Relaxed structures from a DFT study of the reaction BH3(g) → BH2* + H* (dissociative adsorption; BH2 goes to the Si rest atom and H to the Si adatom) at an adatom and the nearest rest atom (bare Si and bare Si) on clean Si(111)-2×2 with adatoms

They can include metastable forms and reference structures, such as a clean host or a free molecule. Learned potentials proposed many of the starting structures, and made any amorphous part.

A slab (BH15Si99), relaxed in r2SCAN+rVV10 with the first 36 atoms held:
115
Lattice="13.3149 0 0 6.6575 11.5311 0 0 0 27.5" pbc="T T F"
H 0 0 6
H 6.657 0 6
H 3.329 1.922 6
H 9.986 1.922 6
H 6.658 3.844 6
H 13.315 3.844 6
H 3.329 5.766 6
H 9.986 5.766 6
H 6.657 7.687 6
H 13.315 7.687 6
H 9.986 9.609 6
H 16.644 9.609 6
Si 0 0 7.49
Si 6.657 0 7.49
Si 3.329 1.922 7.49
Si 9.986 1.922 7.49
Si 6.658 3.844 7.49
Si 13.315 3.844 7.49
Si 3.329 5.766 7.49
Si 9.986 5.766 7.49
Si 6.657 7.687 7.49
Si 13.315 7.687 7.49
Si 9.986 9.609 7.49
Si 16.644 9.609 7.49
Si 2.219 0 8.275
Si 8.877 0 8.275
Si 5.548 1.922 8.275
Si 12.205 1.922 8.275
Si 2.219 3.844 8.275
Si 8.877 3.844 8.275
Si 5.548 5.766 8.275
Si 12.205 5.766 8.275
Si 8.877 7.687 8.275
Si 15.534 7.687 8.275
Si 5.548 9.609 8.275
Si 12.205 9.609 8.275
Si 2.214 0.006 10.637
Si 5.548 1.922 10.588
Si 12.211 1.922 10.637
Si 15.529 3.838 10.637
Si 8.874 3.851 10.637
Si 5.556 5.767 10.637
Si 12.205 5.765 10.588
Si 8.874 7.683 10.636
Si 15.531 7.692 10.636
Si 5.548 9.609 10.589
Si 12.213 9.608 10.637
Si 15.531 11.524 10.637
Si 4.45 0.02 11.392
Si 7.744 1.922 11.392
Si 4.45 3.824 11.391
Si 11.108 3.865 11.397
Si 14.4 5.766 11.397
Si 4.451 7.709 11.397
Si 11.108 7.666 11.396
Si 7.742 9.609 11.396
Si 17.766 11.51 11.396
Si 14.422 1.922 11.458
Si 7.769 5.768 11.458
Si 14.426 9.607 11.458
Si 4.473 0.062 13.743
Si 7.695 1.922 13.743
Si 4.474 3.782 13.742
Si 14.347 5.766 13.75
Si 11.135 7.62 13.749
Si 7.69 9.61 13.749
Si 17.792 11.464 13.75
Si 14.416 1.922 13.833
Si 11.134 3.91 13.751
Si 7.771 5.773 13.834
Si 4.476 7.754 13.75
Si 14.428 9.603 13.833
Si 9.989 1.921 14.181
Si 16.643 5.767 14.182
Si 9.985 9.606 14.181
Si 3.316 1.922 14.637
Si 6.663 3.855 14.637
Si 13.32 11.521 14.637
Si 0.003 0.005 14.663
Si 13.318 3.839 14.664
Si 9.98 5.765 14.663
Si 6.66 7.683 14.663
Si 13.318 7.693 14.663
Si 16.638 9.61 14.663
Si 9.995 1.93 16.454
Si 16.635 5.78 16.454
Si 9.98 9.607 16.454
Si 6.612 0.08 17.029
Si 3.418 1.925 17.028
Si 6.61 3.768 17.028
Si 13.236 3.976 17.069
Si 10.138 5.772 17.069
Si 13.239 7.557 17.068
Si 6.583 7.822 17.068
Si 16.795 9.61 17.068
Si 19.892 11.403 17.068
Si 8.944 0.098 17.586
Si 12.096 1.924 17.585
Si 8.943 3.753 17.586
Si 15.582 3.952 17.586
Si 5.431 5.779 17.586
Si 15.586 7.598 17.585
Si 8.93 7.783 17.584
Si 12.088 9.6 17.586
Si 8.923 11.429 17.586
Si 5.547 1.924 18.013
Si 12.205 5.768 18.191
Si 18.862 9.611 18.191
Si 9.978 1.924 18.864
Si 3.333 5.761 18.864
Si 9.989 9.618 18.864
B 5.543 1.929 20.027
H 4.947 0.918 20.339
H 6.717 1.923 20.34
H 4.961 2.954 20.325
